Relaxed structures from a DFT study of the aqueous half-reaction [CrCl2(H2O)4]⁺ + e⁻ ⇌ [CrCl2(H2O)3] + H2O

They can include metastable forms and fragments. Learned potentials proposed many of the starting structures.

A dissolved species (2 Cl, 1 Cr, 6 H and 3 O atoms, quintet), relaxed in B3LYP-D4 in a continuum of water:
12
pbc="F F F"
Cr 0.593 0.327 -0.055
Cl 1.942 -1.495 0.652
Cl -0.383 2.378 -0.752
O -1.457 -0.911 -0.106
O 0.374 0.925 1.931
O 1.037 -0.123 -2.041
H 0.434 0.216 -2.724
H 0.367 0.235 2.615
H -2.245 -0.376 0.08
H -0.365 1.522 2.134
H 1.207 -1.054 -2.262
H -1.502 -1.646 0.527

A dissolved species (2 Cl, 1 Cr, 4 H and 2 O atoms, quintet), relaxed in B3LYP-D4 in a continuum of water:
9
pbc="F F F"
Cr 0 0.001 0
Cl 1.254 1.985 0.043
Cl -1.255 -1.984 -0.045
O 1.103 -0.658 -1.614
O -1.103 0.658 1.613
H 1.986 -0.283 -1.768
H -1.986 0.282 1.769
H -1.166 1.611 1.792
H 1.165 -1.612 -1.791

A dissolved species (2 Cl, 1 Cr, 8 H and 4 O atoms, quintet), relaxed in B3LYP-D4 in a continuum of water:
15
pbc="F F F"
Cr -0.462 0.498 -0.035
Cl -1.551 1.508 -1.904
Cl -1.431 1.798 1.718
O 0.558 -0.627 1.463
O 0.643 -0.709 -1.41
O -2.091 -1.422 0.051
O 1.607 1.957 -0.114
H 1.461 2.673 0.525
H 1.474 -0.889 1.268
H 0.384 -0.549 -2.334
H -1.678 -2.257 0.325
H 0.57 -1.67 -1.284
H -2.456 -1.608 -0.828
H 2.385 1.488 0.227
H 0.588 -0.193 2.332

A dissolved species (2 Cl, 1 Cr, 6 H and 3 O atoms, quintet), relaxed in B3LYP-D4 in a continuum of water:
12
pbc="F F F"
Cr -0.846 -0.09 -0.522
Cl -1.16 0.889 -2.652
Cl -2.961 0.389 0.422
O -0.476 -1.331 1.147
O 0.378 1.706 0.504
O 0.948 -0.919 -1.263
H 1.297 -0.501 -2.068
H 0.433 1.645 1.471
H 0.432 -1.385 1.489
H -1.047 -1.174 1.918
H 1.3 1.776 0.209
H 1.701 -1.006 -0.654

A dissolved species with 12 outer waters (2 Cl, 1 Cr, 30 H and 15 O atoms, quintet), relaxed in B3LYP-D4 in a continuum of water:
48
pbc="F F F"
Cr 1.07 0.575 1.79
Cl 2.229 -1.509 2.287
Cl 0.555 2.946 1.645
O -0.899 -0.184 0.703
O 0.116 0.437 3.611
O 2.102 0.715 0.015
H 1.669 1.283 -0.672
H -0.28 -0.459 3.787
H -1.63 0.34 1.104
H -0.616 1.074 3.823
H 2.35 -0.144 -0.415
H -1.047 -1.129 0.907
O -3.664 2.2 -0.986
H -4.481 1.692 -1.107
H -2.957 1.661 -1.416
O -2.492 1.907 1.495
H -1.66 2.414 1.393
H -3.006 2.073 0.668
O 0.383 -2.678 -1.604
H -0.162 -2.504 -0.818
H 0.105 -2.025 -2.289
O -1.077 -1.963 3.987
H -2.023 -1.824 4.148
H -1.025 -2.362 3.09
O -0.16 -0.815 -3.57
H 0.638 -0.234 -3.703
H -0.445 -1.096 -4.452
O 4.215 -0.357 -2.782
H 4.623 -0.961 -3.42
H 3.815 -0.937 -2.095
O 0.746 2.431 -1.607
H 0.629 3.003 -0.827
H -0.108 1.933 -1.689
O 1.94 0.882 -3.736
H 2.772 0.454 -3.42
H 1.706 1.527 -3.043
O -2.032 1.996 4.204
H -2.628 1.487 4.775
H -2.451 1.984 3.315
O -0.513 -2.841 1.386
H -0.604 -3.784 1.181
H 0.44 -2.688 1.562
O 2.81 -1.749 -0.882
H 2.928 -2.013 0.05
H 1.937 -2.142 -1.157
O -1.443 0.82 -1.785
H -1.137 0.222 -2.506
H -1.237 0.341 -0.946

A dissolved species with 12 outer waters (2 Cl, 1 Cr, 30 H and 15 O atoms, quintet), relaxed in B3LYP-D4 in a continuum of water:
48
pbc="F F F"
Cr 1.445 1.101 0.167
Cl 3.065 -0.358 1.27
Cl 0.532 3.127 -0.828
O -0.495 -0.142 -0.068
O 0.801 1.725 2.037
O 2.183 0.497 -1.647
H 1.658 0.803 -2.431
H 0.754 0.979 2.685
H -1.257 0.395 0.246
H -0.088 2.188 2.1
H 2.319 -0.487 -1.78
H -0.514 -0.935 0.524
O -2.917 1.096 0.676
H -3.212 0.158 0.743
H -2.97 1.386 -0.263
O 0.571 1.414 -3.645
H -0.184 0.819 -3.466
H 0.381 2.206 -3.11
O -2.427 2.128 -1.853
H -2.125 1.311 -2.294
H -1.594 2.523 -1.522
O -0.615 -2.234 1.689
H -0.21 -1.745 2.439
H 0.135 -2.723 1.281
O 0.425 -2.191 -3.973
H -0.23 -1.604 -3.525
H -0.021 -3.047 -4.06
O -1.582 2.842 2.253
H -1.902 2.799 3.167
H -2.139 2.198 1.749
O 1.706 -3.1 0.429
H 2.215 -2.336 0.782
H 2.186 -3.887 0.732
O -1.3 -0.479 -2.64
H -1.017 -0.473 -1.688
H -2.167 -0.913 -2.66
O 0.816 -0.602 3.48
H 1.704 -0.777 3.107
H 0.915 -0.671 4.443
O 2.444 -2.113 -2.117
H 2.141 -2.582 -1.31
H 1.723 -2.233 -2.782
O 2.827 3.548 2.759
H 2.123 2.898 2.548
H 3.303 3.157 3.506
O -3.331 -1.601 1.138
H -2.412 -1.909 1.294
H -3.661 -2.155 0.415

A dissolved species with 12 outer waters (2 Cl, 1 Cr, 32 H and 16 O atoms, quintet), relaxed in B3LYP-D4 in a continuum of water:
51
pbc="F F F"
Cr -0.785 0.692 -0.361
Cl -2.053 1.971 -1.975
Cl -2.658 1.241 1.875
O 0.442 -0.378 1.041
O 0.893 -0.312 -1.991
O -1.886 -1.024 -0.725
O 0.47 2.331 -0.085
H 0.098 3.214 0.209
H 1.332 0.051 1.114
H 0.692 0.157 -2.834
H -2.4 -1.416 0.032
H 0.595 -1.242 -2.1
H -1.357 -1.758 -1.133
H 1.266 2.141 0.46
H 0.094 -0.395 1.971
O 2.117 2.88 -2.381
H 1.493 2.806 -1.628
H 2.756 2.159 -2.201
O -0.517 4.671 0.644
H 0.177 5.319 0.84
H -1.008 4.545 1.496
O 0.343 1.49 -4.034
H 1.011 2.057 -3.581
H -0.489 1.707 -3.562
O -0.984 -4.926 -3.391
H -1.235 -5.727 -2.905
H -0.298 -5.223 -4.011
O -3.286 -1.872 1.411
H -3.276 -0.96 1.767
H -2.616 -2.357 1.954
O 2.671 1.135 1.008
H 3.344 1.245 1.696
H 3.141 0.903 0.167
O 3.411 0.507 -1.504
H 2.554 0.051 -1.715
H 4.119 -0.076 -1.814
O -0.651 -0.409 3.526
H -1.369 0.203 3.236
H -0.179 0.045 4.241
O -1.266 -3.07 2.879
H -0.585 -3.224 2.188
H -1.009 -2.208 3.269
O -0.186 -2.833 -1.785
H -0.445 -3.61 -2.334
H 0.179 -3.172 -0.937
O -1.962 4.123 2.894
H -2.201 3.195 2.666
H -1.413 4.049 3.69
O 0.663 -3.127 0.81
H 0.697 -2.141 0.857
H 1.554 -3.429 1.044

A dissolved species with 12 outer waters (2 Cl, 1 Cr, 32 H and 16 O atoms, quintet), relaxed in B3LYP-D4 in a continuum of water:
51
pbc="F F F"
Cr -0.902 1.372 0.807
Cl -2.025 2.505 -1.01
Cl -1.602 3.065 2.419
O 0.214 0.392 2.32
O -0.189 -0.138 -0.462
O -2.849 -0.203 1.174
O 1.424 2.345 0.15
H 1.5 3.133 0.735
H 1.149 0.222 2.021
H -0.66 -0.202 -1.325
H -2.484 -0.879 1.779
H -0.142 -1.062 -0.098
H -3.004 -0.678 0.328
H 2.001 1.652 0.534
H 0.29 0.867 3.19
O -3.204 -1.568 -1.291
H -2.693 -1.039 -1.945
H -4.108 -1.607 -1.637
O 2.645 -2.238 -0.001
H 2.714 -2.142 -0.963
H 1.699 -2.476 0.163
O -1.242 -1.874 2.8
H -1.245 -2.216 3.706
H -0.648 -1.086 2.797
O -0.001 -2.668 0.495
H -0.591 -3.186 -0.109
H -0.459 -2.597 1.362
O 0.733 0.582 -4.173
H 1.373 -0.146 -4.187
H 1.123 1.259 -3.562
O 2.683 0.129 1.301
H 3.449 0.152 1.894
H 2.744 -0.729 0.799
O -1.541 -3.812 -1.441
H -2.224 -3.104 -1.421
H -0.882 -3.492 -2.097
O 0.175 1.758 4.65
H -0.426 2.396 4.211
H 0.981 2.264 4.838
O 1.181 4.526 1.83
H 1.724 4.508 2.634
H 0.303 4.195 2.117
O 1.669 2.564 -2.548
H 2.587 2.817 -2.726
H 1.606 2.493 -1.561
O -1.583 0.044 -2.846
H -1.811 0.933 -2.497
H -0.776 0.182 -3.406
O 0.503 -2.702 -2.996
H 0.409 -2.75 -3.96
H 0.412 -1.758 -2.792
